Relaxed surfaces of MnReO5 (C2/c)

Miller indices refer to the conventional cell with roughly a = 7.0 Å, b = 9.2 Å, c = 6.8 Å, beta = 110.8°. A slab's termination, or an adsorbate's site, needn't be the most stable one. Unless it was free, the lattice is the bulk crystal's, which may come from another functional.

A (110) slab (8 Mn, 40 O and 8 Re atoms), relaxed in r2SCAN:
56
Lattice="6.9507 0 0 2.3845 11.2953 0 0 0 26.603" pbc="T T F"
O 1.365 1.023 7.248
O 2.557 6.67 7.248
Re 1.85 1.392 8.826
O 3.057 2.635 8.78
Re 3.042 7.039 8.826
O 4.249 8.282 8.78
O 3.732 5.619 9.582
O 4.924 11.266 9.582
O 0.476 2.015 9.716
O 1.668 7.662 9.716
O 5.256 3.496 10.378
O 6.448 9.143 10.378
Mn 3.51 3.822 10.506
Mn 4.702 9.469 10.506
Mn 6.99 3.702 10.704
O 1.752 4.174 10.67
Mn 8.182 9.349 10.704
O 2.944 9.822 10.67
O 6.509 5.632 11.399
O 7.701 11.279 11.398
O 3.33 2.095 11.668
O 4.522 7.742 11.668
Re 3.995 0.622 12.325
O 3.975 5.055 12.346
Re 5.187 6.27 12.325
O 5.167 10.703 12.346
O 6.97 2.91 12.654
O 8.163 8.557 12.653
O 4.547 0.891 13.949
O 5.739 6.539 13.95
Re 7.522 3.179 14.278
O 1.784 4.393 14.257
Re 8.714 8.826 14.278
O 2.976 10.041 14.257
O 1.236 1.706 14.935
O 2.428 7.354 14.935
O 6.2 3.817 15.205
O 7.392 9.465 15.204
Mn 4.527 0.099 15.899
O 4.007 5.274 15.933
Mn 5.719 5.747 15.899
O 5.199 10.922 15.933
Mn 2.249 5.627 16.097
Mn 3.441 11.274 16.097
O 6.261 0.305 16.225
O 7.454 5.953 16.225
O 4.091 1.786 16.887
O 5.283 7.434 16.887
O 2.026 3.83 17.021
O 3.218 9.477 17.021
O 1.509 1.166 17.823
Re 2.716 2.409 17.777
O 2.702 6.814 17.823
Re 3.909 8.057 17.777
O 3.201 2.778 19.355
O 4.394 8.426 19.355

A (11-1) slab (12 Mn, 60 O and 12 Re atoms), relaxed in r2SCAN with the first 36 atoms held:
84
Lattice="7.9483 0 0 3.9931 10.8455 0 0 0 28.9249" pbc="T T F"
O 8.928 5.286 11.978
O 6.95 10.709 11.978
O 3.174 2.656 12.104
O 9.145 8.079 12.104
O 5.501 0.768 12.321
O 3.523 6.19 12.321
O 7.148 3.099 12.376
O 5.171 8.522 12.376
O 0.413 0.576 12.631
O 6.384 5.999 12.631
Re 6.931 1.504 12.989
Re 4.954 6.927 12.989
Mn 7.929 4.877 13.396
Mn 5.952 10.299 13.396
Re 2.957 2.826 13.803
Re 8.928 8.249 13.803
O 1.527 3.754 14.161
O 7.498 9.177 14.161
O 2.74 1.232 14.415
O 8.711 6.654 14.415
O 4.387 3.563 14.471
O 10.358 8.986 14.471
O 6.714 1.675 14.688
O 4.736 7.097 14.688
O 6.931 4.467 14.814
O 4.954 9.89 14.814
Mn 5.933 3.384 15.818
Mn 3.955 8.807 15.818
O 4.935 2.302 16.821
O 2.957 7.725 16.821
O 5.152 5.094 16.947
O 11.123 10.517 16.947
O 3.155 0.114 17.22
O 7.479 3.206 17.164
O 9.126 5.537 17.22
O 5.501 8.629 17.164
O 1.484 1.141 6.89
O 7.455 6.564 6.89
O 9.474 4.299 7.362
O 7.497 9.723 7.362
O 5.548 0.828 7.512
O 3.571 6.251 7.512
O 4.212 3.455 7.683
O 10.182 8.878 7.683
Re 3.028 4.686 8.066
Re 8.999 10.108 8.066
Re 1.109 0.8 8.503
Re 7.08 6.222 8.503
Mn 5.834 2.614 8.623
O 6.594 4.552 8.638
Mn 3.857 8.037 8.623
O 4.616 9.975 8.638
O 7.735 1.832 8.987
O 5.757 7.254 8.986
O 2.498 1.135 9.504
O 8.468 6.557 9.504
O 2.815 4.798 9.785
O 8.786 10.221 9.785
O 5 2.133 10.131
O 3.022 7.556 10.131
Mn 3.953 0.943 10.946
Mn 9.924 6.366 10.947
O 2.382 3.005 17.464
O 8.352 8.427 17.464
Re 8.905 3.937 17.824
Re 6.927 9.36 17.824
Mn 3.944 1.896 18.212
Mn 9.915 7.319 18.212
Re 4.887 5.222 18.645
Re 10.857 10.645 18.645
O 5.387 0.644 18.981
O 3.409 6.066 18.981
O 4.73 3.608 19.236
O 10.701 9.031 19.236
O 0.295 0.574 19.426
O 6.266 5.997 19.426
O 8.641 4.157 19.547
O 6.663 9.579 19.547
O 2.938 1.604 19.745
O 8.909 7.027 19.745
Mn 1.969 0.387 20.421
Mn 7.94 5.81 20.421
O 1.897 0.173 21.982
O 7.869 5.596 21.982

A (011) slab (12 Mn, 60 O and 12 Re atoms), relaxed in r2SCAN:
84
Lattice="6.929 0 0 -2.3919 11.307 0 0 0 31.6162" pbc="T T F"
O 4.478 0.143 7.427
O 1.463 2.244 7.671
O 5.343 3.536 8.211
O 3.57 9.18 8.205
Re 3.058 10.8 8.65
O -0.1 0.518 8.968
O 3.48 5.461 8.994
Mn 1.315 1.943 9.225
Mn 3.606 7.466 9.326
Re 4.254 3.951 9.43
O 3.134 2.635 9.646
O -1.354 7.442 9.933
O 2.106 10.66 10.097
O 0.475 3.072 10.223
O 2.659 8.051 10.772
O 1.732 0.61 10.901
O 5.113 4.189 10.939
O 0.546 5.857 11.297
Re -0.502 7.218 11.442
Mn -0.031 3.761 11.83
Mn 2.289 9.429 11.812
O 0.341 8.673 11.898
O 4.305 10.111 11.871
Re 0.68 0.248 12.223
O 6.563 1.603 12.391
O 1.844 3.592 12.592
O 5.309 6.845 12.699
O 1.789 10.736 12.943
O -0.646 4.313 13.383
O 2.729 8.178 13.561
O 1.607 0.079 13.687
O 3.858 2.084 13.836
Re 2.836 3.453 14.021
O 3.783 4.884 14.307
Mn 3.518 0.008 14.478
Mn 5.712 5.642 14.46
O 0.679 6.47 14.481
Re 1.684 7.841 14.885
O 0.749 9.271 15.12
O 3.025 11.283 15.283
O 1.881 3.144 15.422
O 5.14 6.891 15.569
O 2.887 0.635 16.04
O -0.784 4.382 16.187
O 2.609 7.55 16.326
O 4.886 9.562 16.489
Re 3.951 10.992 16.725
O 0.418 1.056 17.128
Mn 2.315 1.884 17.149
Mn 4.509 7.518 17.132
O 4.244 2.641 17.302
Re 5.191 4.073 17.588
O 4.168 5.442 17.773
O -0.51 7.445 17.923
O 2.906 10.655 18.048
O 1.743 3.213 18.226
O 3.846 8.097 18.666
O 2.718 0.681 18.91
O -0.746 3.935 19.017
O 1.464 5.923 19.219
Re 0.419 7.278 19.387
O 1.33 8.722 19.736
O -1.635 10.16 19.712
Mn 1.128 3.765 19.779
Mn 3.345 9.404 19.797
Re 1.6 0.309 20.168
O 0.551 1.669 20.312
O 2.914 3.337 20.67
O -0.632 6.917 20.71
O 2.974 10.782 20.838
O 0.622 4.453 21.386
O 3.528 8.172 21.511
O 2.452 0.085 21.676
O 4.893 4.892 21.961
Re 3.773 3.575 22.179
Mn 4.42 0.06 22.284
Mn -0.217 5.582 22.385
O 4.546 2.066 22.616
O 1.199 7.005 22.645
Re 2.578 8.032 22.96
O 2.684 3.992 23.398
O 2.065 9.652 23.404
O -0.368 5.279 23.939
O 3.553 7.384 24.182

A (100) slab (8 Mn, 40 O and 8 Re atoms), relaxed in r2SCAN:
56
Lattice="6.9507 0 0 0 9.2335 0 0 0 26.8294" pbc="T T F"
O 1.49 0.49 7.273
O 4.963 8.744 7.277
O 3.113 2.703 7.897
O 6.588 6.53 7.897
O 5.238 4.289 8.362
O 1.762 4.945 8.361
Re 1.839 1.653 8.454
Re 5.315 7.581 8.457
Mn 0.024 4.626 8.551
Mn 3.499 4.608 8.552
O 0.427 2.645 8.718
O 3.904 6.588 8.723
O 2.358 0.861 9.918
O 5.837 8.372 9.92
O 3.36 4.094 10.578
O 6.837 5.138 10.578
O 5.21 2.014 11.155
O 1.734 7.22 11.155
Mn 2.216 0.039 11.789
O 0.469 0.397 11.79
Re 4.027 3.073 11.826
Re 0.553 6.159 11.826
O 3.945 8.836 11.786
Mn 5.692 9.194 11.79
O 2.786 2.075 12.473
O 6.262 7.156 12.474
O 4.779 4.019 13.081
O 1.307 5.214 13.081
O 5.542 0.597 13.748
O 2.07 8.636 13.748
O 0.587 2.54 14.355
O 4.063 6.691 14.356
Re 6.296 1.542 15.003
O 2.905 4.219 15.043
Mn 1.158 4.578 15.04
Mn 4.633 4.655 15.04
O 6.38 5.014 15.039
Re 2.822 7.69 15.004
O 5.115 2.603 15.674
O 1.64 6.631 15.674
O 0.012 0.521 16.251
O 3.49 8.711 16.251
O 1.012 3.756 16.91
O 4.492 5.477 16.912
O 2.946 1.972 18.106
O 6.422 7.262 18.111
Mn 6.825 0.009 18.278
Mn 3.35 9.225 18.278
Re 1.534 2.964 18.373
Re 5.01 6.27 18.376
O 5.087 0.328 18.468
O 1.612 8.905 18.467
O 0.262 1.914 18.933
O 3.736 7.32 18.933
O 1.886 4.127 19.552
O 5.359 5.107 19.557

A (11-2) slab (16 Mn, 80 O and 16 Re atoms), relaxed in r2SCAN with the first 48 atoms held:
112
Lattice="11.5442 0 0 -4.662 11.2561 0 0 0 28.4196" pbc="T T F"
O 2.954 1.802 11.986
O 8.726 1.802 11.986
Re 2.752 3.531 12.07
Re 8.524 3.531 12.07
O -1.477 7.246 12.261
O 4.295 7.246 12.261
O 1.51 6.888 12.372
O 7.282 6.888 12.372
Mn -0.074 5.595 12.603
Mn 5.698 5.595 12.603
Mn -2.405 11.223 12.603
Mn 3.367 11.223 12.603
O -1.658 4.302 12.834
O 4.114 4.302 12.834
O 1.329 3.944 12.945
O 7.101 3.944 12.945
Re -2.9 7.66 13.136
Re 2.872 7.66 13.136
O -3.102 9.388 13.22
O 2.67 9.388 13.22
O -0.531 10.871 13.687
O 5.241 10.871 13.687
O 1.582 0.717 14.072
O 7.354 0.717 14.072
O -0.117 5.958 14.347
O 5.655 5.958 14.347
O -2.666 7.06 14.733
O 3.106 7.06 14.733
O -0.095 8.543 15.199
O 5.678 8.543 15.199
Re -0.297 10.271 15.283
Re 5.475 10.271 15.283
O 0.137 2.731 15.474
O 5.909 2.731 15.474
O 3.123 2.373 15.585
O 8.895 2.373 15.585
Mn 1.539 1.08 15.816
Mn 7.311 1.08 15.816
Mn -0.792 6.708 15.816
Mn 4.98 6.708 15.816
O 1.065 11.043 16.048
O 6.837 11.043 16.048
O -1.72 10.685 16.159
O 4.052 10.685 16.159
Re -1.287 3.145 16.35
Re 4.485 3.145 16.35
O -1.489 4.873 16.433
O 4.283 4.873 16.433
O 1.471 8.299 6.461
O 7.244 8.299 6.462
Re 1.412 7.893 8.107
Re 7.185 7.892 8.108
O 1.264 6.148 8.248
O 7.036 6.148 8.249
O 1.594 0.038 8.655
O 7.366 0.038 8.656
O 0.035 8.687 8.822
O 5.808 8.687 8.823
O 4.557 0.282 8.901
O 10.33 0.282 8.9
O -2.892 8.44 8.868
O 2.88 8.44 8.865
O 0.426 2.633 8.984
O 6.198 2.633 8.985
Re 0.311 0.934 9.41
Re 6.083 0.933 9.41
Mn -1.516 9.984 9.419
Mn 4.256 9.984 9.419
Mn 0.809 4.592 9.454
Mn 6.581 4.592 9.455
O 2.564 4.12 10.443
O 8.336 4.12 10.442
O -0.137 5.223 10.868
O 5.634 5.223 10.867
O 0.477 0.744 11.108
O 6.25 0.743 11.108
O -1.776 10.41 11.175
O 3.996 10.41 11.175
O 0.995 6.296 16.912
O 6.767 6.295 16.912
O -1.487 7.501 17.257
O 4.285 7.501 17.257
O 1.567 1.506 17.567
O 7.339 1.507 17.567
O 4.696 2.52 17.938
O 10.468 2.52 17.938
Re 1.209 5.802 18.555
Re 6.981 5.802 18.555
O 1.016 4.072 18.654
O 6.788 4.072 18.656
O -3.446 9.274 18.664
O 2.326 9.274 18.664
O -0.478 9.509 18.747
O 5.294 9.51 18.748
Mn 0.89 2.103 19.037
Mn 6.662 2.103 19.037
Mn -1.792 7.981 18.966
Mn 3.98 7.981 18.966
O 2.769 6.302 19.111
O 8.541 6.302 19.111
O 0.004 6.601 19.477
O 5.776 6.602 19.477
Re 1.002 9.992 19.541
Re 6.774 9.992 19.541
O -0.034 0.484 19.573
O 5.737 0.484 19.573
O 1.843 2.191 20.303
O 7.615 2.19 20.303
O -1.828 8.177 20.598
O 3.943 8.177 20.598
O 1.015 9.4 21.116
O 6.787 9.4 21.116

A (001) slab (8 Mn, 40 O and 8 Re atoms), relaxed in r2SCAN with the first 22 atoms held:
56
Lattice="6.929 0 0 0 9.2335 0 0 0 27.4553" pbc="T T F"
O 4.169 0.554 11.646
O 0.705 5.171 11.646
O 6.126 2.568 11.763
O 2.661 7.185 11.763
O 1.671 0.395 12.716
Re 5.135 1.532 12.716
O 5.135 5.012 12.716
Re 1.671 6.149 12.716
O 4.144 2.568 13.669
O 0.68 7.185 13.669
O 6.101 0.554 13.786
O 2.637 5.171 13.786
Mn 1.073 0 14.347
Mn 4.537 4.617 14.347
O 6.438 4.062 14.909
O 2.973 8.679 14.909
O 1.465 2.048 15.026
O 4.93 6.665 15.026
Re 0.475 3.085 15.979
O 3.939 4.222 15.979
Re 3.939 7.701 15.979
O 0.475 8.838 15.979
O 2.911 0.143 6.655
O 6.374 4.76 6.66
Mn 3.684 0.016 8.029
Mn 0.221 4.634 8.033
O 2.02 3.935 8.198
O 5.481 8.549 8.196
O 4.031 1.92 8.527
O 0.567 6.538 8.527
Re 2.933 2.988 9.366
O 6.321 4.063 9.391
Re 6.395 7.604 9.365
O 2.853 8.68 9.387
O 1.9 1.946 10.272
O 5.364 6.56 10.272
O 3.778 3.998 10.493
O 0.309 8.617 10.491
Mn 5.721 4.578 11.11
Mn 2.255 9.194 11.108
O 6.393 2.021 16.906
O 2.93 6.64 16.908
O 1.432 4.015 17.065
O 4.898 8.634 17.063
Mn 6.738 0.126 17.57
Mn 3.275 4.742 17.575
O 2.821 0.909 18.372
O 6.28 5.528 18.367
O 4.097 3.38 18.762
O 0.63 7.999 18.753
O 5.588 0.904 19.126
O 2.116 5.522 19.129
Re 4.028 1.703 19.297
Re 0.557 6.323 19.293
O 3.574 1.658 20.928
O 0.099 6.284 20.923
